Relaxed structures: LuZr on amorphous Al2O3

The learned potential PET-MAD made the oxide and the electrode by melting and quenching. DFT then relaxed the atoms toward forces of 0.1 eV/Å.

A periodic stack of oxide and electrode (Al58Lu23O87Zr23), relaxed in r2SCAN:
191
Lattice="10.5 0 0 0 10.5 0 0 0 27.1554" pbc="T T T"
O 9.055 5.882 0.278
O 0.768 6.875 0.275
Al 1.579 3.068 0.463
O 6.417 6.816 0.525
O 8.777 8.437 0.521
Al 4.728 1.435 0.615
O 3.349 2.566 0.582
Al 8.496 10.283 0.634
O 0.084 4.003 1.032
O 1.974 9.709 1.057
Al 5.051 5.856 1.156
O 0.893 1.577 1.32
O 3.43 6.366 1.48
Al 7.414 7.905 1.5
Al 10.41 5.718 1.556
Al 9.302 2.597 1.779
O 7.078 9.582 1.807
O 9.114 0.779 1.965
O 5.642 1.449 2.122
O 7.749 3.46 2.232
O 5.678 5.01 2.52
O 1.09 6.106 2.833
Al 1.98 9.479 2.819
Al 0.272 0.856 2.877
Al 6.463 0.121 3.038
Al 7.563 5.173 2.957
O 9.3 5.472 3.006
Al 2.742 6.565 3.12
O 7.313 7.082 3.05
Al 6.372 2.77 3.209
O 0.236 9.582 3.422
O 2.11 0.619 3.535
O 10.193 2.412 3.521
O 2.906 8.226 3.453
O 7.17 1.381 4.099
O 4.893 3.111 4.171
O 3.197 5.231 4.195
Al 0.002 5.86 4.244
O 5.845 9.451 4.241
Al 5.004 4.95 4.268
O 7.032 4.455 4.474
Al 6.537 7.793 4.492
O 5.234 6.698 4.787
Al 0.116 8.948 5.11
Al 10.449 2.811 5.222
O 0.652 4.492 5.237
O 10.471 7.26 5.18
Al 2.319 0.602 5.278
O 4.056 0.878 5.671
Al 7.603 1.498 5.811
Al 2.357 4.87 5.768
Al 4.547 2.673 5.864
O 1.715 9.49 5.913
Al 5.19 9.996 5.864
O 0.997 1.567 5.953
O 7.425 7.852 6.006
O 8.931 2.622 6.126
Al 6.799 4.231 6.175
O 5.09 4.726 6.178
O 9.491 9.844 6.158
O 6.826 0.021 6.464
O 6.297 2.542 6.495
O 2.993 3.352 6.464
O 4.367 8.584 6.544
O 2.805 6.432 6.561
Al 4.663 6.552 6.556
O 7.907 5.108 7.145
Al 2.515 8.303 7.135
Al 8.082 9.201 7.098
Al 7.381 6.776 7.585
Lu 0.265 0.312 7.709
O 8.895 7.659 8.102
Lu 8.787 3.573 8.433
Lu 2.666 3.078 8.646
Zr 6.606 0.767 8.74
Zr 5.051 8.369 8.745
Zr 2.929 6.304 9.235
Zr 10.456 6.668 9.172
Zr 5.494 5.237 9.435
Lu 7.965 8.537 9.967
Zr 1.983 8.886 9.989
Zr 4.23 0.407 10.292
Zr 9.051 1.111 10.304
Zr 0.318 3.93 10.871
Zr 1.598 1.319 11.202
Zr 6.542 2.838 11.153
Lu 8.216 5.522 11.451
Lu 4.953 7.454 11.632
Lu 3.343 4.2 11.72
Zr 0.723 6.615 12.161
Lu 10.114 9.482 12.208
Lu 6.702 10.37 12.241
Lu 8.95 2.129 13.2
Lu 2.745 9.084 13.249
Lu 4.409 1.574 13.494
Zr 7.942 7.903 13.719
Zr 1.338 2.751 13.806
Lu 5.759 5.336 13.848
Zr 9.44 4.918 14.606
Lu 2.483 5.761 14.656
Zr 5.308 8.509 14.919
Zr 6.864 3.145 15.448
Zr 0.007 7.339 15.448
Lu 0.744 10.428 15.354
Lu 7.639 10.479 15.805
Zr 3.426 3.1 16.009
Zr 9.929 2.533 16.198
Zr 4.158 0.227 16.298
Zr 7.503 6.936 16.408
Zr 2.678 8.207 16.801
Lu 4.802 5.428 17.177
Lu 1.358 5.215 17.82
Lu 8.511 4.462 17.993
Lu 9.812 8.735 18.043
Lu 1.825 1.295 18.11
Lu 5.638 2.169 18.151
Lu 6.015 8.956 18.352
Al 6.509 6.022 19.412
O 5.095 4.972 19.962
O 1.504 5.754 20.014
O 9.536 7.821 20.005
O 7.418 9.856 20.029
O 7.904 5.021 20.054
O 5.903 2.198 20.296
Al 3.346 5.551 20.313
O 6.475 7.562 20.421
Al 0.252 6.761 20.782
Al 6.592 0.637 20.928
Al 8.097 8.422 20.87
Al 5.213 3.597 21.264
O 3.685 7.018 21.439
Al 5.091 8.175 21.447
O 3.461 4.109 21.649
O 5.116 10.017 21.568
Al 8.223 4.795 21.748
O 1.033 7.829 21.95
O 9.765 5.8 22.04
O 7.625 1.053 22.194
O 6.385 4.712 22.304
O 8.569 8.138 22.58
O 4.806 2.258 22.66
O 9.016 3.609 22.737
Al 4.375 0.494 22.838
Al 2.48 7.104 22.859
O 5.942 7.721 22.914
O 2.661 0.903 23.125
Al 2.991 3.016 23.053
Al 8.297 2.118 23.304
Al 5.678 5.994 23.325
O 1.267 3.413 23.402
Al 0.084 4.842 23.426
Al 10.281 7.765 23.36
O 3.086 8.666 23.694
O 1.097 6.318 23.819
O 0.272 9.467 23.924
O 4.028 6.255 23.964
Al 1.949 10.029 24.038
Al 7.434 8.013 24.087
O 9.662 1.437 24.254
O 5.139 0.472 24.446
Al 5.336 2.258 24.498
O 7.091 2.424 24.556
O 6.901 6.247 24.615
Al 0.339 2.667 24.749
O 3.846 3.277 24.662
O 7.762 9.69 24.69
Al 4.215 7.788 24.826
Al 9.435 10.256 24.838
O 9.312 7.516 24.944
O 10.068 4.244 25.113
O 5.725 8.428 25.386
Al 6.167 10.104 25.66
O 2.133 10.235 25.776
O 1.201 2.122 26.12
Al 6.59 5.707 26.241
O 3.243 7.716 26.332
Al 7.299 2.421 26.37
O 5.438 2.45 26.445
Al 3.887 3.714 26.39
O 7.437 4.242 26.394
O 9.924 10.354 26.549
Al 9.716 7.348 26.64
Al 9.206 4.257 26.671
O 4.93 5.133 26.697
O 7.214 0.601 26.759
O 2.337 4.607 26.786
Al 1.012 0.502 27.021
Al 3.145 9.392 26.95
O 8.928 2.538 27.121
Al 2.409 6.337 27.127
O 4.63 10.3 27.108

A periodic stack of oxide and electrode (Al58Lu23O87Zr23), relaxed in r2SCAN:
191
Lattice="10.5 0 0 0 10.5 0 0 0 26.5735" pbc="T T T"
O 9.95 0.629 0.061
O 7.338 2.091 0.1
O 6.966 7.067 0.298
O 2.46 1.346 0.47
O 2.221 9.47 0.499
Al 2.125 7.614 0.742
Al 8.319 0.713 0.887
O 4.048 7.527 0.851
Al 0.378 9.697 0.869
O 5.208 3.241 1.162
O 0.177 2.822 1.312
Al 1.272 4.358 1.347
Al 6.834 4.016 1.352
O 0.431 8.039 1.519
O 1.982 6.101 1.685
Al 2.617 0.294 1.998
O 10.223 5.049 2.059
Al 7.2 7.017 2.096
O 0.881 0.137 2.449
O 6.551 5.422 2.363
O 8.689 0.35 2.506
Al 9.572 3.465 2.543
O 2.571 3.961 2.498
Al 4.354 7.897 2.536
Al 4.087 3.141 2.57
O 7.81 3.352 2.634
Al 10.42 6.733 2.558
O 6.08 8.213 2.767
O 3.614 1.48 3.025
O 8.714 7.126 3.003
O 3.284 9.207 3.091
Al 2.438 5.566 3.404
Al 10.057 0.681 3.544
O 3.93 6.549 3.647
O 4.975 3.948 3.909
O 9.942 2.465 3.976
Al 6.844 4.371 4.032
O 0.997 6.575 3.962
O 5.833 0.262 4.111
Al 6.299 9.171 4.319
Al 4.396 1.013 4.591
O 8.943 4.998 4.66
Al 8.385 6.751 4.814
O 2.341 4.577 4.931
O 6.679 6.036 4.899
Al 3.264 8.976 4.931
O 7.747 8.58 5.041
Al 5.011 6.556 5.106
O 4.94 8.339 5.209
O 10.2 10.462 5.184
Al 9.098 3.372 5.314
O 7.333 3.112 5.392
O 3.11 0.124 5.505
Al 3.903 3.857 5.541
Al 0.919 7.023 5.642
O 4.736 2.304 5.72
O 9.773 7.56 5.802
Al 9.147 9.245 5.899
O 2.374 7.899 5.955
O 4.459 5.405 6.348
Al 1.314 4.207 6.366
O 10.369 3.179 6.562
Al 6.282 2.247 6.669
Lu 1.488 1.054 6.758
O 2.596 3.071 6.793
O 6.147 0.444 7.026
O 1.023 5.829 6.959
O 8.639 9.566 7.552
Lu 6.044 5.115 8.049
Lu 3.007 6.64 8.032
Al 7.516 0.398 8.233
Lu 4.619 10.101 8.374
Al 3.36 2.818 8.528
Zr 7.395 8.044 8.66
Lu 9.611 2.845 8.769
Zr 10.074 6.481 8.765
Lu 9.892 9.886 9.595
Zr 6.268 2.474 9.664
Lu 2.055 0.96 10.22
Zr 5.087 7.31 10.518
Zr 4.224 4.465 10.615
Zr 8.082 4.905 10.614
Zr 1.029 5.068 10.623
Zr 1.969 8.052 10.689
Zr 6.602 9.944 10.878
Zr 8.546 7.641 11.307
Lu 8.701 2.062 11.945
Lu 4.471 1.517 12.395
Lu 1.292 3.131 12.941
Zr 6.19 4.125 12.947
Zr 3.171 6.011 12.914
Lu 0.557 10.248 12.883
Zr 0.438 7.048 13.121
Zr 3.436 8.956 13.326
Lu 6.161 7.121 13.605
Zr 8.996 4.671 13.729
Lu 8.086 9.662 13.671
Zr 6.769 1.851 14.575
Lu 3.774 3.666 15.022
Zr 2.622 0.872 15.056
Zr 9.932 2.093 15.344
Zr 8.766 7.169 15.525
Zr 5.527 9.712 15.677
Lu 1.14 8.713 15.789
Lu 0.826 5.133 15.867
Lu 6.612 4.609 16.134
Lu 3.923 6.936 16.074
Zr 8.83 9.752 16.676
Al 4.778 1.738 16.806
Zr 7.566 1.547 17.465
Zr 9.201 4.154 17.872
Lu 6.698 7.867 18.078
Lu 0.877 1.447 18.15
Lu 3.71 9.804 18.412
Lu 10.019 7.435 18.633
Lu 2.455 4.638 18.955
O 8.135 6.59 19.287
O 1.842 10.247 19.282
O 2.091 2.604 19.506
O 7.415 0.889 19.643
O 4.398 1.014 19.696
Al 8.626 9.969 19.745
O 5.436 9.17 19.94
O 9.979 0.786 20.046
Al 8.75 2.193 20.012
O 9.775 3.683 20.055
O 4.301 3.953 20.061
Al 5.87 0.384 20.338
Al 3.584 2.346 20.404
Al 0.712 10.118 20.552
O 5.559 6.537 20.723
O 10.27 8.593 20.659
Al 7.374 6.239 20.762
O 1.887 4.717 21.189
Al 5.198 4.851 21.204
Al 4.768 8.075 21.155
Al 0.335 3.906 21.398
O 6.984 4.611 21.37
O 8.257 9.827 21.61
O 8.374 2.192 21.836
O 5.995 1.005 21.964
O 8.055 7.117 22.088
O 3.274 8.462 22.082
O 3.665 2.393 22.233
Al 9.279 8.44 22.249
O 1.137 10.371 22.26
Al 8.104 3.796 22.449
O 0.958 2.7 22.547
Al 2.692 3.904 22.6
Al 7.746 0.692 22.708
O 9.682 4.588 22.655
O 5.619 8.45 22.686
O 4.481 4.775 22.824
Al 1.765 8.843 22.912
O 0.303 7.893 23.21
Al 0.519 1.195 23.347
Al 4.986 1.565 23.355
Al 6.992 7.679 23.434
Al 4.217 9.028 23.716
O 9.363 0.588 23.783
O 1.808 4.803 23.915
O 7.289 3.71 24.009
O 8.331 8.642 24.033
O 4.081 0.277 24.136
O 6.689 0.699 24.225
Al 0.024 4.514 24.24
Al 5.52 4.608 24.298
O 6.67 6.216 24.433
O 2.551 9.009 24.475
O 5.01 2.872 24.792
O 1.414 1.15 24.854
Al 0.282 7.429 24.946
O 9.672 6.001 25.073
O 5.349 8.556 25.14
Al 9.075 9.919 25.141
O 9.913 3.121 25.167
Al 2.611 5.265 25.442
Al 8.174 3.124 25.456
O 4.403 5.583 25.476
Al 6.149 10.126 25.548
Al 2.757 0.127 25.575
Al 7.969 6.113 25.699
O 1.754 6.801 25.738
O 10.335 8.871 25.79
Al 5.233 7.09 26.158
O 1.789 3.973 26.294
Al 0.85 2.102 26.367
Al 5.389 2.117 26.383
O 7.714 9.941 26.362
O 7.709 4.547 26.463
O 4.999 0.457 26.57

A periodic stack of oxide and electrode (Al58Lu23O87Zr23), relaxed in r2SCAN:
191
Lattice="10.5 0 0 0 10.5 0 0 0 28.004" pbc="T T T"
O 3.574 1.716 0.066
O 7.843 4.89 0.083
O 8.54 8.439 0.138
O 5.781 10.128 0.267
O 0.278 10.405 0.528
Al 6.893 9.006 0.892
O 8.533 1.853 1.043
O 6.041 7.42 1.025
Al 9.862 7.496 1.001
Al 7.029 5.968 1.206
Al 10.12 1.219 1.392
Al 2.822 1.775 1.636
Al 4.187 6.437 1.563
Al 2.413 9.117 1.716
O 5.526 5.138 1.804
O 1.108 2.064 1.946
O 0.935 7.983 1.945
O 8.609 6.589 1.954
O 7.483 9.884 2.36
O 2.91 0.195 2.521
O 3.627 3.048 2.497
O 3.699 8.04 2.473
O 2.845 5.642 2.7
Al 7.758 1.208 2.758
Al 5.328 3.639 2.791
O 6.52 2.422 2.852
O 9.564 1.232 3.154
Al 1.679 6.887 3.212
Al 8.988 6.3 3.641
Al 0.535 1.971 3.716
O 0.247 6.012 3.739
Al 2.9 4.108 3.86
Al 7.45 9.239 4.008
O 1.093 3.55 4.162
O 8.104 4.964 4.226
O 8.791 8.022 4.212
Al 3.086 0.647 4.278
O 4.707 4.439 4.281
Al 4.163 8.237 4.285
O 6.048 8.235 4.397
O 2.259 7.916 4.568
O 7.555 0.4 4.672
O 1.347 0.696 4.733
O 3.517 2.191 4.956
O 4.121 9.924 4.966
Al 0.595 4.982 5.204
O 2.482 5.175 5.42
Al 7.43 4.272 5.662
Al 4.599 5.401 5.729
O 4.345 7.155 5.768
O 6.328 2.806 5.93
Al 9.36 7.901 5.879
O 8.738 2.92 6.042
Al 7.579 1.493 6.054
O 9.934 6.25 6.107
Al 6.144 7.557 6.136
O 6.356 5.693 6.174
O 0.255 8.894 6.21
Al 4.612 2.556 6.252
Al 1.881 8.011 6.321
Al 0.984 0.016 6.359
O 7.805 8.197 6.607
O 0.681 4.138 6.831
Al 4.269 9.991 6.792
O 2.506 9.624 6.937
O 4.154 4.155 7.019
O 0.074 1.208 7.213
O 4.649 1.132 7.32
Al 2.334 4.854 7.287
O 5.596 8.944 7.312
Al 9.947 2.949 7.387
O 1.818 6.703 7.515
O 7.539 0.545 7.587
Al 7.353 9.186 8.078
Lu 10.091 5.972 8.29
Lu 9.549 0.699 9.118
Lu 5.926 1.235 9.164
Zr 4.483 4.462 9.319
Zr 2.384 6.51 9.723
Zr 1.423 3.507 9.878
Zr 8.862 3.522 10.134
Zr 7.474 5.887 10.456
Zr 9.086 8.497 10.497
Zr 1.786 9.679 10.942
Zr 4.969 7.138 10.988
Zr 3.247 1.824 11.622
Zr 6.136 3.241 11.63
Lu 10.497 5.925 11.816
Lu 7.947 0.653 11.951
Zr 0.268 2.084 12.1
Zr 3.204 4.697 12.052
Lu 4.921 10.089 12.397
Lu 7.537 7.782 12.955
Lu 2.801 7.569 13.338
Lu 10.404 9.47 13.48
Zr 5.52 5.67 13.737
Lu 8.43 3.937 13.869
Lu 4.899 2.582 14.298
Lu 1.627 3.704 14.588
Lu 2.64 0.252 14.727
Zr 7.239 0.562 14.969
Zr 5.551 8.591 15.27
Lu 10.009 1.596 15.624
Lu 0.642 6.569 15.824
Zr 8.483 8.268 15.813
Lu 4.117 4.869 16.583
Zr 7.081 5.911 16.608
Zr 7.081 2.999 16.668
Zr 3.311 8.071 16.712
Zr 0.495 9.529 16.713
Zr 9.789 4.255 17.13
Lu 4.924 0.779 17.224
Zr 1.948 2.399 17.639
Zr 8.304 0.088 17.902
Lu 6.045 8.356 18.426
Lu 9.342 7.283 18.785
Lu 2.103 5.651 19.003
Lu 2.423 9.912 19.082
Lu 6.195 4.65 19.421
Al 6.662 1.424 19.812
Lu 9.969 2.47 19.752
O 8.493 0.963 19.942
Al 2.554 2.161 20.476
O 6.083 2.901 20.698
Al 8.105 9.765 20.733
O 9.613 6.623 20.977
O 6.568 0.167 21.186
O 6.871 5.78 21.225
O 2.719 6.275 21.175
O 2.118 9.343 21.164
O 4.036 1.058 21.31
O 9.847 9.549 21.417
O 4.874 8.366 21.505
O 0.901 1.702 21.628
O 3.293 3.527 21.601
O 9.463 3.657 21.607
Al 8.608 5.251 21.561
Al 3.066 7.938 21.708
Al 4.802 2.588 21.843
Al 5.066 10.182 21.913
Al 0.833 10.369 21.924
Al 6.367 7.356 21.965
O 7.784 8.379 22.05
Al 9.523 7.955 22.157
Al 2.732 5.002 22.426
Al 0.271 3.058 22.692
O 1.046 4.705 22.977
O 8.643 5.667 23.352
O 5.308 2.653 23.5
O 2.908 7.859 23.459
O 0.078 7.49 23.567
O 0.742 10.08 23.63
O 6.003 7.046 23.678
O 5.154 10.24 23.656
O 2.846 1.422 23.836
O 3.877 5.294 23.823
Al 10.378 5.761 23.912
O 0.229 2.403 24.307
Al 4.26 7.042 24.259
Al 4.435 1.349 24.472
Al 4.97 4.017 24.624
Al 7.314 6.095 24.571
Al 1.478 0.857 24.657
Al 1.186 8.543 24.664
O 6.355 4.829 25.16
Al 5.682 9.526 25.253
O 10.461 5.041 25.484
O 4.038 2.963 25.644
O 7.319 9.156 25.572
O 2.125 9.81 25.612
O 4.58 8.083 25.702
O 5.006 0.52 25.932
Al 0.298 3.235 25.921
O 8.394 6.65 25.903
O 1.957 7.141 25.868
O 10.359 8.939 26.093
Al 8.664 8.423 26.333
O 1.32 1.642 26.37
Al 2.799 2.651 26.784
Al 3.21 8.024 26.837
O 9.321 3.397 26.876
O 1.766 4.082 26.939
Al 9.197 5.289 26.882
Al 1.637 5.866 27.112
Al 1.077 9.966 27.065
Al 5.314 1.115 27.562
O 6.318 2.487 27.558
Al 7.874 3.046 27.905
O 10.497 6.238 27.861
O 3.206 6.541 27.992
O 2.523 9.185 27.983

A periodic stack of oxide and electrode (Al58Lu23O87Zr23), relaxed in r2SCAN:
191
Lattice="10.5 0 0 0 10.5 0 0 0 26.5866" pbc="T T T"
O 5.133 3.249 0.383
O 5.881 6.64 0.463
Al 7.639 7.194 0.496
Al 4.933 5.102 0.615
O 3.788 8.364 0.588
Al 3.064 10.008 0.796
O 3.148 5.268 0.98
O 0.712 6.466 1.016
Al 2.18 7.565 0.972
O 4.246 0.798 1.091
Al 6.679 3.192 1.203
Al 0.352 2.249 1.271
O 1.567 9.228 1.364
O 6.937 8.674 1.538
Al 8.171 0.858 1.644
Al 5.249 8.035 1.641
O 1.347 3.56 1.775
O 9.152 9.962 1.953
O 6.641 1.63 2.127
O 6.189 4.656 2.08
O 8.594 6.951 2.069
O 1.39 1.075 2.157
O 9.385 2.045 2.29
Al 2.028 5.152 2.423
Al 10.254 6.678 2.512
Al 0.406 9.977 2.511
O 2.579 6.979 2.678
Al 8.34 8.572 2.731
Al 5.129 0.702 2.782
O 4.754 9.42 2.804
Al 2.236 2.461 3.169
O 5.29 7.09 3.289
O 10.356 8.294 3.28
O 2.974 4.098 3.508
O 0.543 5.503 3.545
Al 6.205 5.563 3.61
O 3.833 1.585 3.741
Al 9.837 1.754 4.093
O 10.391 0.057 4.181
Al 3.295 7.547 4.2
Al 5.805 8.872 4.246
O 6.191 0.158 4.349
O 7.591 8.381 4.346
O 0.914 2.513 4.47
O 7.69 5.648 4.583
O 2.099 8.822 4.826
O 8.392 2.248 4.947
O 5.327 4.677 4.868
Al 0.298 8.931 4.993
Al 3.616 4.573 5.065
O 2.731 6.14 5.24
Al 0.883 5.81 5.269
O 4.494 8.404 5.398
Al 7.205 1.055 5.532
Al 4.263 1.761 5.494
Al 8.209 7.071 5.544
O 10.195 7.133 5.595
O 5.891 2.148 6.046
O 3.142 3.098 6.002
Lu 7.117 4.055 6.097
Al 1.301 2.865 6.177
Al 3.128 9.367 6.203
O 3.639 0.499 6.534
O 1.033 4.58 6.511
O 8.132 0.187 6.735
O 0.13 9.435 6.652
O 0.377 1.812 7.24
O 8.67 5.151 7.207
Al 9.848 0.281 7.508
O 2.871 8.47 7.653
Lu 4.692 7.354 7.904
Lu 10.161 7.684 7.936
Al 7.383 6.393 7.958
Lu 7.402 9.402 8.341
Lu 2.236 5.049 8.487
Lu 4.318 1.165 8.669
Al 8.944 4.644 8.975
Lu 0.399 2.248 9.475
Zr 5.87 4.344 9.585
Zr 2.385 8.636 9.764
Zr 7.553 1.55 10.316
Zr 9.847 9.671 10.377
Zr 7.514 6.886 10.73
Zr 5.269 9.439 10.683
Zr 3.998 6.318 10.788
Lu 0.553 6.198 11.103
Zr 2.59 0.63 11.361
Zr 2.927 3.571 11.501
Zr 8.601 3.974 11.65
Zr 10.114 1.241 12.349
Zr 5.817 4.805 12.599
Lu 7.743 9.685 12.579
Lu 5.383 1.575 12.856
Zr 3.545 8.986 13.019
Zr 0.665 8.987 13.223
Zr 8.824 6.568 13.466
Lu 2.898 5.936 13.619
Lu 0.437 3.917 13.887
Zr 6.016 7.559 13.888
Zr 2.34 1.217 14.343
Lu 8.273 2.159 14.618
Zr 4.458 3.482 15.319
Zr 6.987 4.988 15.378
Lu 8.831 9.174 15.491
Lu 0.597 6.838 15.658
Lu 5.713 10.2 15.841
Zr 2.542 9.256 16.089
Zr 4.25 6.662 16.358
Lu 0.261 1.099 17.002
Lu 1.921 4.234 16.981
Zr 9.386 4.388 17.004
Zr 7.075 2.448 17.389
Lu 3.631 1.277 17.615
Lu 7.372 7.075 17.741
O 1.929 10.374 18.006
Lu 5.102 4.475 18.261
Al 0.128 6.959 18.595
O 9.001 5.997 18.802
Lu 4.597 8.687 18.935
Lu 8.034 10.21 19.013
O 10.196 0.551 19.215
O 6.815 8.379 19.572
Al 1.173 9.979 19.592
O 7.93 1.844 19.745
O 0.409 8.373 19.759
Al 9.662 2.031 20.043
O 0.939 6.042 20.099
Al 8.853 5.039 20.247
Al 3.496 2.314 20.302
O 10.082 3.733 20.296
O 2.78 8.876 20.301
Al 6.617 2.956 20.357
O 4.9 3.602 20.432
Al 1.078 4.489 20.868
Al 1.677 7.505 20.851
O 7.409 4.431 21.026
O 2.597 3.736 21.058
O 1.546 0.243 21.294
Al 6.745 8.757 21.315
O 7.736 10.144 21.357
Al 4.026 4.82 21.472
O 4.97 8.923 21.512
Al 3.324 10.13 21.527
O 8.901 6.222 21.603
O 3.061 6.476 21.642
O 9.638 1.534 21.833
O 5.442 5.994 21.772
O 3.914 1.294 21.951
O 6.563 2.115 22.114
Al 7.201 5.847 22.204
Al 7.98 1.056 22.348
Al 4.408 7.405 22.296
O 0.642 4.875 22.539
O 0.857 7.792 22.538
Al 0.617 0.957 22.604
Al 10.244 6.417 22.694
O 7.1 7.696 22.695
Al 4.997 2.257 22.964
O 4.495 3.965 23.052
O 3.14 9.301 23.277
O 1.171 2.307 23.682
Al 0.404 3.899 23.972
O 6.936 5.301 24.02
O 4.847 7.071 24.009
Al 1.463 8.731 23.974
O 0.745 10.384 24.043
O 8.15 0.801 24.119
Al 5.117 5.27 24.077
O 9.651 6.077 24.267
Al 6.397 7.889 24.321
O 9.241 3.444 24.388
Al 4.151 10.245 24.449
O 4.749 1.472 24.585
O 5.794 9.59 24.579
Al 8.342 4.842 25.111
Al 1.436 1.286 25.176
Al 7.421 10.098 25.269
O 1.08 4.794 25.394
O 1.273 7.71 25.431
Al 8.724 2.048 25.459
O 4.194 4.955 25.48
O 7.667 8.308 25.527
O 2.817 0.059 25.661
Al 0.088 6.349 25.818
O 2.59 2.584 25.985
Al 2.62 4.362 26.101
O 10.464 1.737 26.196
Al 4.214 1.94 26.279
O 7.809 3.377 26.389
O 8.784 5.958 26.422
O 7.899 0.736 26.509

A periodic stack of oxide and electrode (Al58Lu23O87Zr23), relaxed in r2SCAN:
191
Lattice="10.5 0 0 0 10.5 0 0 0 26.3975" pbc="T T T"
O 10.387 9.955 0.016
O 7.912 8.305 0.232
Al 10.275 3.176 0.434
O 2.157 6.007 0.625
O 7.106 5.865 0.764
Al 0.445 6.182 0.875
O 9.394 1.734 1.099
O 1.583 3.078 1.112
O 6.808 3.302 1.212
Al 7.577 1.649 1.32
O 4.863 1.427 1.387
O 4.272 4.303 1.355
O 10.161 4.713 1.498
O 2.548 9.342 1.481
Al 5.279 10.141 1.548
O 7.013 10.458 1.511
Al 10.228 0.227 1.637
O 5.79 8.24 1.691
Al 3.042 5.351 2.05
Al 7.673 8.894 1.966
Al 5.252 3.008 2.079
O 0.49 7.474 2.09
O 1.15 0.892 2.376
Al 7.314 5.807 2.531
O 9.331 9.474 2.515
Al 2.018 8.141 2.633
O 3.313 6.968 2.811
O 8.081 7.351 2.844
Al 2.669 0.096 2.927
Al 1.681 2.632 2.882
O 4.406 9.93 3.097
O 7.713 1.819 3.155
Al 4.944 7.573 3.178
O 8.09 4.423 3.321
Al 9.833 4.437 3.254
Al 9.709 7.772 3.343
O 2.403 4.415 3.436
O 5.764 6.01 3.354
O 3.025 1.713 3.681
O 5.505 3.385 3.791
O 0.198 3.023 3.877
O 10.106 5.989 3.937
O 1.868 9.325 3.965
O 6.975 9.799 4.212
Al 8.069 0.611 4.423
Al 7.246 3.135 4.374
Al 5.417 4.917 4.724
Al 5.307 9.889 4.652
O 9.775 0.439 4.848
O 4.962 8.156 4.861
O 10.252 8.191 4.984
Al 2.548 4.738 5.256
Al 0.647 9.792 5.284
Al 3.161 1.596 5.488
Al 10.439 2.055 5.497
O 4.051 5.721 5.524
O 7.546 1.865 5.602
O 6.855 4.537 5.627
Al 10.396 6.47 5.573
O 1.487 1.008 5.749
O 4.503 0.464 5.772
O 3.218 3.276 6.015
O 1.238 5.5 6.111
Al 4.653 7.248 6.37
O 9.155 6.312 6.797
O 0.837 9.31 7.01
O 6.143 6.703 7.139
Al 7.492 5.379 7.155
O 3.745 8.361 7.381
Lu 8.019 2.023 7.708
Lu 4.937 10.362 7.935
Lu 9.649 8.25 8.012
Zr 0.788 1.154 8.101
Lu 3.684 3.495 8.22
Lu 10.39 4.486 8.15
Al 2.241 9.099 8.21
Lu 6.238 7.098 9.298
Zr 2.814 0.923 9.962
Zr 7.558 4.308 10.058
Zr 7.779 10.046 10.126
Zr 5.623 1.92 10.224
Lu 2.512 6.797 10.284
Zr 9.582 2.124 10.623
Zr 0.51 9.644 10.555
Zr 1.764 3.723 10.841
Zr 4.741 4.761 11.09
Lu 9.849 6.505 11.076
Lu 4.873 9.541 11.356
Zr 7.24 7.32 12.458
Zr 7.292 1.462 12.618
Zr 1.13 1.494 12.767
Lu 9.245 9.548 12.976
Zr 9.727 4.058 13.132
Lu 4.207 2.216 13.238
Zr 4.663 6.893 13.268
Lu 2.123 9.058 13.251
Zr 6.687 4.398 13.48
Lu 2.048 5.491 13.571
Zr 5.661 9.678 14.289
Zr 9.794 6.945 14.608
Zr 9.541 1.453 14.746
Zr 1.147 3.231 15.426
Zr 6.504 1.937 15.573
Zr 3.299 7.808 15.662
Lu 6.595 6.922 15.818
Lu 2.817 0.917 16.039
Lu 4.384 4.341 15.981
Zr 8.123 9.715 16.021
Zr 0.587 9.366 16.057
Lu 8.853 4.362 16.279
Lu 1.465 5.806 17.136
Lu 5.251 9.889 17.448
Lu 9.868 1.415 17.803
Lu 9.369 7.47 17.808
Al 1.9 2.967 18.313
Lu 6.949 3.038 18.782
O 2.443 4.607 18.908
Al 9.909 4.31 18.988
Lu 1.987 9.257 19.096
O 4.144 9.289 19.406
O 0.426 2.699 19.562
O 8.538 1.693 19.828
O 5.955 4.315 19.979
O 9.439 7.725 20.059
O 1.663 7.084 20.196
O 6.403 7.325 20.232
Al 2.623 5.589 20.301
O 6.963 9.704 20.264
Al 5.425 8.858 20.445
O 0.96 0.153 20.614
Al 7.888 8.214 20.579
O 10.253 5.094 20.749
Al 10.164 1.429 20.83
Al 5.767 5.781 20.76
Al 7.502 0.746 20.901
O 4.077 6.382 20.975
Al 0.12 6.825 20.986
O 6.096 1.483 21.534
O 8.999 0.185 21.735
O 2.222 4.607 21.839
O 3.114 1.356 22.024
Al 0.518 4.09 21.97
Al 1.97 0.123 22.065
Al 3.63 7.651 22.203
O 5.037 8.774 22.227
O 10.392 2.492 22.27
O 7.963 8.118 22.349
O 2.349 8.832 22.273
Al 4.683 1.767 22.495
O 6.358 5.671 22.48
O 0.33 7.082 22.796
O 4.72 3.564 22.934
Al 8.737 9.602 23.062
Al 3.366 4.746 23.197
Al 6.388 4.113 23.376
Al 7.069 7.011 23.419
O 7.716 2.94 23.468
O 3.475 6.534 23.517
O 10.387 4.586 23.576
Al 1.108 8.576 23.617
O 1.022 10.398 23.561
O 7.26 10.255 23.717
Al 5.649 9.556 23.78
O 4.96 0.721 24.009
Al 9.612 2.993 24.017
Al 9.888 6.176 24.113
O 9.765 8.788 24.215
O 8.187 6.122 24.35
O 9.303 1.193 24.444
Al 7.569 1.368 24.354
O 6.102 7.985 24.586
O 2.957 4.722 24.949
Al 0.407 0.654 25.056
O 6.073 4.379 25.113
O 2.252 8.265 25.119
O 0.649 2.556 25.245
Al 3.036 6.577 25.352
O 4.003 2.669 25.692
O 8.962 3.73 25.723
O 2.133 0.68 25.809
Al 5.023 1.233 25.816
O 10.317 6.843 25.781
O 6.792 1.495 25.883
Al 4.483 4.462 25.945
Al 9.483 8.483 25.918
Al 2.296 2.449 25.998
O 4.634 6.414 26.134
Al 2.823 9.621 26.181
O 4.593 9.963 26.24
Al 7.414 4.36 26.274
Al 6.251 7.331 26.378
